Relaxed surfaces of Cs2SnF2Br2 (Pnma)

Miller indices refer to the conventional cell with roughly a = 10.0 Å, b = 17.5 Å, c = 5.0 Å. A slab's termination, or an adsorbate's site, needn't be the most stable one. Unless it was free, the lattice is the bulk crystal's, which may come from another functional.

A (010) slab (8 Br, 8 Cs, 8 F and 4 Sn atoms), relaxed in r2SCAN+rVV10:
28
Lattice="4.9676 0 0 0 10.1755 0 0 0 30.9554" pbc="T T F"
Br 1.243 1.268 8.189
Br 1.241 6.356 8.189
Cs 3.684 3.762 8.956
Cs 3.767 8.85 8.956
Sn 1.078 1.127 11.103
F 3.11 1.477 11.095
F 0.825 3.16 11.09
Sn 1.406 6.214 11.103
F 4.341 6.564 11.095
F 1.659 8.248 11.09
Cs 3.7 3.807 13.309
Cs 3.752 8.895 13.309
Br 1.258 1.316 14.064
Br 1.226 6.404 14.064
Br 3.741 3.771 16.892
Br 3.71 8.859 16.892
Cs 1.216 1.281 17.646
Cs 1.268 6.369 17.646
F 3.308 1.928 19.865
F 0.627 3.611 19.861
Sn 3.562 3.961 19.853
F 4.143 7.015 19.865
F 1.857 8.699 19.861
Sn 3.89 9.049 19.853
Cs 1.2 1.326 22
Cs 1.283 6.414 22
Br 3.727 3.819 22.766
Br 3.725 8.907 22.766

A (010) slab (8 Br, 8 Cs, 8 F and 4 Sn atoms), relaxed in r2SCAN+rVV10:
28
Lattice="4.9676 0 0 0 10.1755 0 0 0 33.7728" pbc="T T F"
Sn 1.128 6.302 8.44
F 1.244 8.287 8.516
F 4.06 6.395 8.728
Cs 3.74 9.054 10.253
Cs 3.759 3.739 10.512
Br 1.27 1.365 10.988
Br 1.339 6.294 11.142
Br 3.754 8.824 13.894
Br 3.777 3.84 14.005
Cs 1.254 1.281 14.589
Cs 1.312 6.387 14.805
F 1.853 8.727 16.826
Sn 3.886 9.056 16.829
F 3.325 1.937 16.888
F 0.631 3.639 16.947
Sn 3.566 3.968 16.944
F 4.126 7.025 16.885
Cs 1.172 1.299 18.967
Cs 1.23 6.369 19.184
Br 3.674 8.928 19.767
Br 3.698 3.736 19.878
Br 1.145 1.206 22.63
Br 1.214 6.452 22.785
Cs 3.692 8.827 23.261
Cs 3.712 3.967 23.519
F 3.391 1.308 25.045
Sn 1.356 1.214 25.332
F 1.24 3.199 25.257

A (201) slab (24 Br, 24 Cs, 24 F and 12 Sn atoms), relaxed in r2SCAN+rVV10 with the first 30 atoms held:
84
Lattice="14.2215 0 0 0 17.3928 0 0 0 26.6986" pbc="T T F"
F 4.763 4.348 11.4
F 9.798 13.045 11.744
F 4.939 13.045 11.868
F 1.665 4.348 12.143
F 2.137 13.045 12.308
Sn 7.332 4.348 13.141
Cs 10.89 2.182 13.314
Cs 10.89 6.514 13.314
Br 3.753 10.105 13.321
Br 10.849 10.105 13.336
Cs 7.358 10.879 13.337
Sn 11.087 13.045 13.335
Cs 7.358 15.211 13.337
Br 3.753 15.984 13.321
Br 10.849 15.984 13.336
Br 0.241 1.409 13.363
Br 7.337 1.409 13.378
Cs 3.733 2.182 13.362
Sn 0.004 4.348 13.363
Cs 3.733 6.514 13.362
Br 0.241 7.288 13.363
Br 7.337 7.288 13.378
Cs 0.201 10.879 13.384
Cs 0.201 15.211 13.384
Sn 3.759 13.045 13.558
F 8.953 4.348 14.391
F 9.425 13.045 14.556
F 6.151 4.348 14.831
F 1.292 4.348 14.954
F 6.328 13.045 15.299
F 8.837 13.045 8.712
F 12.749 13.045 8.742
F 5.715 13.045 8.829
F 5.763 4.348 8.857
Sn 10.898 4.348 9.379
Sn 3.87 4.348 9.581
Cs 10.842 10.915 9.622
Cs 10.842 15.174 9.622
Br 11.048 1.472 9.74
Br 11.048 7.225 9.74
Sn 0.315 13.045 9.675
Br 3.951 1.427 9.808
Cs 7.441 2.062 9.826
Cs 7.441 6.635 9.826
Br 3.951 7.27 9.808
Br 0.195 10.135 9.841
Br 7.334 10.094 9.78
Cs 3.859 10.883 9.827
Cs 3.859 15.206 9.827
Br 0.195 15.954 9.841
Br 7.334 15.995 9.78
Cs 0.394 2.027 9.911
Cs 0.394 6.669 9.911
Sn 7.336 13.045 10.07
F 12.745 4.348 10.241
F 9.918 4.348 11.174
F 13.431 13.045 11.389
F 11.881 4.348 15.31
F 1.172 13.045 15.524
F 12.568 13.045 16.457
Sn 3.754 4.348 16.629
Cs 10.697 10.723 16.787
Cs 10.697 15.366 16.787
Br 3.757 1.398 16.918
Br 10.896 1.439 16.857
Cs 7.232 2.186 16.871
Cs 7.232 6.51 16.871
Br 3.757 7.299 16.918
Br 10.896 7.258 16.857
Br 7.14 10.123 16.89
Cs 3.65 10.758 16.873
Cs 3.65 15.331 16.873
Br 7.14 15.966 16.89
Sn 10.775 4.348 17.023
Br 0.043 10.168 16.959
Br 0.043 15.921 16.959
Cs 0.249 2.219 17.077
Cs 0.249 6.477 17.077
Sn 7.221 13.045 17.118
Sn 0.192 13.045 17.32
F 5.328 13.045 17.841
F 5.376 4.348 17.87
F 2.253 4.348 17.987
F 12.563 4.348 17.957

A (111) slab (24 Br, 24 Cs, 24 F and 12 Sn atoms), relaxed in r2SCAN+rVV10 with the first 30 atoms held:
84
Lattice="11.3234 0 0 2.1793 17.9566 0 0 0 29.2766" pbc="T T F"
Cs 10.939 3.96 12.439
Cs 2.991 8.447 12.514
Br 6.344 13.685 12.645
Sn 7.506 1.626 12.822
F 9.409 10.571 12.95
Br 10.907 7.431 13.363
F 9.438 1.457 13.479
F 1.812 1.419 13.627
Cs 2.991 12.643 13.591
Cs 6.338 17.152 13.581
Br 7.585 4.417 13.77
Sn 11.132 10.296 14.022
F 4.835 10.163 14.541
Br 3.023 16.129 14.452
Cs 7.592 7.907 14.618
F 6.915 1.135 14.735
Cs 4.158 3.391 14.658
Br 10.907 13.125 14.825
Sn 0.618 1.002 15.255
Br 4.165 6.88 15.507
F 9.938 9.879 15.649
Cs 7.592 12.103 15.695
Cs 10.939 16.611 15.686
F 2.312 9.84 15.798
Br 0.843 3.867 15.913
F 2.341 0.727 16.326
Sn 4.244 9.672 16.454
Br 7.585 15.57 16.632
Cs 8.759 2.851 16.763
Cs 12.135 7.337 16.838
Br 8.273 14.751 8.171
Sn 9.786 2.893 8.385
Cs 5.276 9.762 8.491
F 7.798 2.607 8.564
Br 1.988 8.592 9.041
Cs 6.174 0.131 9.069
Br 9.606 5.388 9.304
F 11.233 11.41 9.347
F 4.283 2.448 9.442
Cs 5.22 13.885 9.364
Sn 1.912 11.442 9.545
Br 5.144 17.248 10.216
F 9.963 2.15 10.265
Cs 6.219 4.459 10.329
Cs 9.908 9.005 10.272
F 7.282 11.204 10.272
Br 1.792 14.185 10.565
Sn 2.822 2.164 10.815
Br 6.468 7.949 11.126
Cs 9.675 13.289 11.052
F 4.671 10.991 11.177
F 1.566 10.914 11.476
Cs 13.158 17.585 11.463
Br 3.011 4.954 11.659
F 4.373 1.824 12.102
Sn 6.494 10.815 12.124
Br 9.729 16.738 12.262
Br 4.2 12.516 17.015
Sn 5.256 0.483 17.152
F 7.377 9.473 17.174
Br 8.739 6.344 17.618
F 10.184 0.384 17.8
Cs 12.095 11.67 17.814
F 7.079 0.307 18.099
Br 5.282 3.349 18.151
Cs 4.255 15.965 18.225
Sn 8.928 9.134 18.462
Br 12.137 15.07 18.712
Cs 5.531 6.839 18.948
F 4.468 0.094 19.005
Cs 1.842 2.293 19.005
F 1.787 9.148 19.011
Br 8.786 12.007 19.061
Sn 12.018 17.812 19.732
F 7.467 8.85 19.834
Cs 8.71 15.369 19.913
F 2.696 17.844 19.929
Br 2.144 5.91 19.973
Br 9.762 2.706 20.236
Cs 5.576 11.167 20.207
F 3.952 8.691 20.712
Cs 6.474 1.536 20.786
Sn 1.964 8.405 20.892
Br 5.656 14.504 21.106

A (101) slab (24 Br, 24 Cs, 24 F and 12 Sn atoms), relaxed in r2SCAN+rVV10:
84
Lattice="11.3234 0 0 0 17.3928 0 0 0 28.8132" pbc="T T F"
F 0.06 4.348 7.87
Br 1.914 10.28 8.218
Sn 2.862 13.045 8.185
Br 1.914 15.81 8.218
Cs 1.723 2.05 8.418
Cs 1.723 6.646 8.418
F 7.663 13.045 8.945
Sn 9.687 4.348 9.183
Cs 9.783 10.847 9.347
Cs 9.783 15.242 9.347
Br 9.787 1.36 9.381
Br 9.787 7.336 9.381
F 4.533 13.045 9.613
F 1.767 13.045 9.892
F 4.071 4.348 9.954
Br 6.376 10.135 10.333
Br 6.376 15.954 10.333
F 11.271 4.348 10.478
Cs 6.465 2.184 10.574
Cs 6.465 6.513 10.574
Sn 6.489 13.045 10.593
F 8.666 4.348 11.318
Br 3.117 1.411 11.649
Sn 2.875 4.348 11.642
Br 3.117 7.285 11.649
F 9.334 13.045 11.571
Cs 3.04 10.867 11.669
Cs 3.04 15.223 11.669
Cs 10.926 2.216 12.671
Cs 10.926 6.481 12.671
Br 10.882 10.122 12.731
Sn 11.097 13.045 12.656
Br 10.882 15.967 12.731
F 4.565 4.348 12.777
F 4.698 13.045 13.091
Sn 7.538 4.348 13.675
Br 7.606 1.363 13.842
Br 7.606 7.334 13.842
Cs 7.528 10.899 13.784
Cs 7.528 15.19 13.784
F 9.49 4.348 14.318
F 9.967 13.045 14.359
F 1.783 4.348 14.454
F 2.26 13.045 14.495
Cs 4.222 2.203 15.03
Cs 4.222 6.494 15.03
Br 4.144 10.059 14.972
Br 4.144 16.03 14.972
Sn 4.212 13.045 15.139
F 7.052 4.348 15.723
F 7.185 13.045 16.037
Br 0.868 1.426 16.082
Br 0.868 7.271 16.082
Cs 0.824 10.912 16.143
Cs 0.824 15.177 16.143
Sn 0.653 4.348 16.157
Cs 8.71 2.17 17.144
Cs 8.71 6.526 17.144
F 2.416 4.348 17.243
Br 8.633 10.108 17.164
Sn 8.875 13.045 17.171
Br 8.633 15.982 17.164
F 3.084 13.045 17.495
Sn 5.261 4.348 18.22
Cs 5.285 10.88 18.239
Cs 5.285 15.209 18.239
F 0.479 13.045 18.335
Br 5.374 1.439 18.481
Br 5.374 7.258 18.481
F 9.983 4.348 18.922
F 7.679 13.045 18.86
F 7.217 4.348 19.2
Br 1.963 10.057 19.432
Br 1.963 16.032 19.432
Cs 1.967 2.151 19.466
Cs 1.967 6.545 19.466
Sn 2.063 13.045 19.631
F 4.087 4.348 19.869
Cs 10.027 10.747 20.395
Cs 10.027 15.343 20.395
Br 9.836 1.583 20.595
Sn 8.888 4.348 20.628
Br 9.836 7.113 20.595
F 0.367 13.045 20.943
